Relaxed structures: Cmc21 BaMgF4(010) on Pm-3m BaSnO3(110)

3 cells of BaMgF4(010) on 3 of BaSnO3(110), with [10-1] along [1-11]; the film is strained by +1.1% and +0.4% in the plane and −0.4% along its normal. The learned potential PET-MAD placed the film on the substrate, for up to three pairs of terminations. DFT then relaxed up to 6 Å on each side of the interface, with the rest of the substrate held and the rest of the film rigid, and the same atoms of each slab alone.

The interface (39 Ba, 72 F, 18 Mg, 63 O and 21 Sn atoms), relaxed in r2SCAN+rVV10:
213
Lattice="4.1233 5.8312 0 -8.2465 5.8312 0 0 0 53.76" pbc="T T F"
O -6.184 4.471 6.649
O -2.061 4.47 6.649
O 2.063 4.471 6.649
Ba -4.122 5.684 7.658
Ba 0.001 5.684 7.658
Ba -4.122 11.515 7.658
O 0.001 2.621 7.801
O -4.122 8.452 7.801
O 0.001 8.452 7.801
Sn -2.06 2.974 7.899
Sn 2.063 2.974 7.899
Sn -2.06 8.805 7.899
O -6.185 7.136 9.097
O -2.061 7.136 9.097
O 2.062 7.136 9.097
O -2.065 4.23 9.47
O 2.058 4.23 9.47
O -2.065 10.061 9.47
O -0.001 0.017 10.729
Sn -6.185 5.826 10.733
O -4.124 5.848 10.729
Sn -2.062 5.826 10.733
O -0.001 5.848 10.729
Sn 2.061 5.826 10.733
Ba -0.002 2.889 10.779
Ba -4.126 8.72 10.779
Ba -0.003 8.72 10.779
O -2.062 1.458 12.202
O -6.185 4.373 12.202
O -2.062 4.373 12.202
O 2.062 4.373 12.202
O -6.185 7.289 12.202
O -2.062 7.289 12.202
Ba 0 0 13.659
O -4.123 2.916 13.659
Sn -2.062 2.916 13.659
O 0 2.916 13.659
Sn 2.062 2.916 13.659
Ba -4.123 5.831 13.659
Ba 0 5.831 13.659
O -4.123 8.747 13.659
Sn -2.062 8.747 13.659
O -2.062 1.458 15.117
O -6.185 4.373 15.117
O -2.062 4.373 15.117
O 2.062 4.373 15.117
O -6.185 7.289 15.117
O -2.062 7.289 15.117
O 0 0 16.575
Ba -4.123 2.916 16.575
Ba 0 2.916 16.575
Sn -6.185 5.831 16.575
O -4.123 5.831 16.575
Sn -2.062 5.831 16.575
O 0 5.831 16.575
Sn 2.062 5.831 16.575
Ba -4.123 8.747 16.575
O -2.062 1.458 18.033
O -6.185 4.373 18.033
O -2.062 4.373 18.033
O 2.062 4.373 18.033
O -6.185 7.289 18.033
O -2.062 7.289 18.033
Ba 0 0 19.491
O -4.123 2.916 19.491
Sn -2.062 2.916 19.491
O 0 2.916 19.491
Sn 2.062 2.916 19.491
Ba -4.123 5.831 19.491
Ba 0 5.831 19.491
O -4.123 8.747 19.491
Sn -2.062 8.747 19.491
O -2.062 1.458 20.948
O -6.185 4.373 20.948
O -2.062 4.373 20.948
O 2.062 4.373 20.948
O -6.185 7.289 20.948
O -2.062 7.289 20.948
Ba 0.005 2.919 22.344
O 0.001 0.006 22.372
Sn -6.174 5.831 22.397
O -4.128 5.828 22.365
Sn -2.07 5.836 22.4
O 0.003 5.845 22.43
Sn 2.057 5.827 22.419
Ba -4.125 8.728 22.428
Ba -0.004 8.739 22.404
O -2.101 4.318 23.725
O -6.12 7.288 23.85
O 2.142 4.396 23.916
O -2.092 10.195 23.873
O -2.14 7.241 23.959
O 2.076 7.171 23.996
O 0.002 2.878 24.963
Ba -8.218 5.823 25.182
O 0.029 8.543 25.159
Sn -2.028 2.947 25.252
Sn 2.003 2.908 25.326
Ba -4.114 5.755 25.333
Ba -0.099 5.741 25.375
Sn -2.013 8.75 25.37
O -4.15 8.698 25.49
O -2.122 4.41 26.535
F -6.286 6.999 26.55
F -2.166 7.157 26.876
O -1.77 9.966 26.89
F -1.164 1.885 27.119
O 1.642 3.827 27.083
F 0.286 7.103 27.637
F -4.015 11.05 27.602
F -4.458 6.051 27.971
Mg -6.342 5.613 28.23
Ba -4.152 8.505 28.277
Mg 0.206 2.989 28.398
Ba -3.54 3.73 28.548
F -0.474 4.804 28.818
Ba 2.158 5.819 28.799
Mg -1.207 6.643 28.785
F -7.145 7.194 29.065
F -1.771 8.415 29.385
F -1.379 2.425 29.802
F -2.643 5.979 29.867
F -4.075 10.364 30.033
F 1.467 3.617 30.219
F -5.462 5.258 30.223
F 0.175 7.032 30.313
F -4.586 7.8 31.193
F -3.306 3.831 31.322
Mg -3.899 5.864 31.343
Mg -2.49 1.994 31.421
Mg -5.239 9.733 31.425
F 2.342 5.91 31.467
Ba -7.192 6.837 32.059
Ba -0.263 4.947 32.236
Ba -1.683 8.838 32.164
F -1.071 2.473 32.546
F -2.446 6.361 32.546
F -3.82 10.248 32.546
F 1.877 3.519 32.924
F -4.995 5.463 32.924
F 0.503 7.407 32.924
F -0.183 0.601 34.435
F -1.557 4.488 34.435
F -2.932 8.376 34.435
F -4.505 3.445 34.814
F 0.992 5.389 34.814
F -5.88 7.333 34.814
Ba -2.331 2.028 35.16
Ba -3.705 5.916 35.16
Ba -5.08 9.803 35.16
Mg -0.449 4.881 35.986
Mg -7.321 6.825 35.986
Mg -1.823 8.769 35.986
F 0.199 2.923 36.115
F -6.673 4.867 36.115
F -1.175 6.811 36.115
F -2.114 4.294 36.91
F 3.384 6.238 36.91
F -3.488 8.182 36.91
F 0.634 5.264 37.542
F -6.238 7.208 37.542
F -0.74 9.152 37.542
F -2.55 1.953 38.335
F -3.924 5.84 38.335
F -5.298 9.728 38.335
Mg -3.199 3.911 38.465
Mg 2.299 5.854 38.465
Mg -4.573 7.798 38.465
Ba 0.417 3.002 39.291
Ba -6.455 4.946 39.291
Ba -0.957 6.889 39.291
F -0.384 0.53 39.638
F -1.758 4.417 39.638
F -3.133 8.305 39.638
F -4.308 3.519 40.017
F 1.19 5.463 40.017
F -5.682 7.407 40.017
F -0.87 2.544 41.527
F -2.244 6.432 41.527
F -3.619 10.319 41.527
F 1.679 3.445 41.906
F -5.193 5.389 41.906
F 0.305 7.333 41.906
Ba -3.018 3.972 42.252
Ba 2.48 5.916 42.252
Ba -4.392 7.86 42.252
Mg 0.24 2.936 43.081
Mg -6.632 4.88 43.081
Mg -1.134 6.824 43.081
F -0.485 4.866 43.231
F -7.357 6.81 43.231
F -1.86 8.754 43.231
F -1.415 2.352 44.034
F -2.789 6.239 44.034
F -4.163 10.127 44.034
F 1.38 3.338 44.598
F -5.492 5.282 44.598
F 0.005 7.226 44.598
F -3.208 3.904 45.489
F 2.29 5.848 45.489
F -4.582 7.792 45.489
Mg -2.472 1.978 45.668
Mg -3.846 5.866 45.668
Mg -5.221 9.753 45.668
Ba -0.237 4.957 46.246
Ba -7.109 6.901 46.246
Ba -1.611 8.845 46.246
F -0.95 2.517 46.708
F -2.325 6.404 46.708
F -3.699 10.292 46.708
F 1.801 3.49 47.107
F -5.071 5.434 47.107
F 0.426 7.377 47.107

The strained slab of Cmc21 BaMgF4(010) alone (18 Ba, 72 F and 18 Mg atoms), relaxed in r2SCAN+rVV10:
108
Lattice="4.1233 5.8312 0 -8.2465 5.8312 0 0 0 33.6" pbc="T T F"
F -0.965 2.502 6.926
F -2.342 6.392 6.925
F -3.718 10.282 6.927
F 1.788 3.477 7.315
F -5.084 5.424 7.316
F 0.414 7.367 7.313
Ba -2.992 3.975 7.783
Ba 2.502 5.917 7.79
Ba -4.367 7.864 7.787
Mg 0.267 2.94 8.352
Mg -6.605 4.885 8.353
Mg -1.107 6.829 8.351
F -0.46 4.871 8.54
F -7.337 6.812 8.548
F -1.836 8.757 8.542
F -1.365 2.367 9.436
F -2.737 6.251 9.436
F -4.111 10.136 9.437
F 1.334 3.319 9.987
F -5.538 5.261 9.988
F -0.039 7.205 9.986
F -3.238 3.888 10.785
F 2.261 5.832 10.782
F -4.612 7.775 10.783
Mg -2.513 1.959 10.947
Mg -3.886 5.845 10.946
Mg -5.261 9.732 10.947
Ba -0.279 4.934 11.747
Ba -7.151 6.877 11.746
Ba -1.653 8.821 11.747
F -1.074 2.465 12.119
F -2.448 6.352 12.119
F -3.823 10.239 12.119
F 1.875 3.51 12.497
F -4.997 5.454 12.497
F 0.5 7.398 12.497
F -0.185 0.592 14.008
F -1.56 4.479 14.008
F -2.934 8.367 14.008
F -4.508 3.436 14.387
F 0.99 5.38 14.387
F -5.882 7.324 14.387
Ba -2.333 2.019 14.733
Ba -3.708 5.907 14.733
Ba -5.082 9.794 14.733
Mg -0.451 4.872 15.56
Mg -7.323 6.816 15.56
Mg -1.826 8.76 15.56
F 0.196 2.914 15.689
F -6.676 4.858 15.689
F -1.178 6.802 15.689
F -2.116 4.285 16.483
F 3.381 6.229 16.483
F -3.491 8.173 16.483
F 0.632 5.255 17.116
F -6.24 7.199 17.116
F -0.742 9.143 17.116
F -2.552 1.944 17.909
F -3.927 5.831 17.909
F -5.301 9.719 17.909
Mg -3.201 3.902 18.038
Mg 2.296 5.846 18.038
Mg -4.576 7.789 18.038
Ba 0.415 2.993 18.864
Ba -6.457 4.937 18.864
Ba -0.96 6.881 18.864
F -0.387 0.521 19.212
F -1.761 4.408 19.212
F -3.135 8.296 19.212
F -4.31 3.51 19.59
F 1.187 5.454 19.59
F -5.685 7.398 19.59
F -0.873 2.535 21.101
F -2.247 6.423 21.101
F -3.621 10.31 21.101
F 1.677 3.436 21.48
F -5.195 5.38 21.48
F 0.303 7.324 21.48
Ba -3.02 3.963 21.826
Ba 2.477 5.907 21.826
Ba -4.395 7.851 21.826
Mg 0.238 2.927 22.654
Mg -6.635 4.871 22.654
Mg -1.137 6.815 22.654
F -0.488 4.857 22.804
F -7.36 6.801 22.804
F -1.862 8.745 22.804
F -1.417 2.343 23.608
F -2.791 6.23 23.608
F -4.166 10.118 23.608
F 1.377 3.329 24.171
F -5.495 5.273 24.171
F 0.003 7.217 24.171
F -3.21 3.895 25.063
F 2.288 5.839 25.063
F -4.585 7.783 25.063
Mg -2.475 1.969 25.242
Mg -3.849 5.857 25.242
Mg -5.223 9.744 25.242
Ba -0.239 4.948 25.819
Ba -7.111 6.892 25.819
Ba -1.614 8.836 25.819
F -0.953 2.508 26.282
F -2.327 6.396 26.282
F -3.702 10.283 26.282
F 1.798 3.481 26.681
F -5.074 5.425 26.681
F 0.424 7.368 26.681
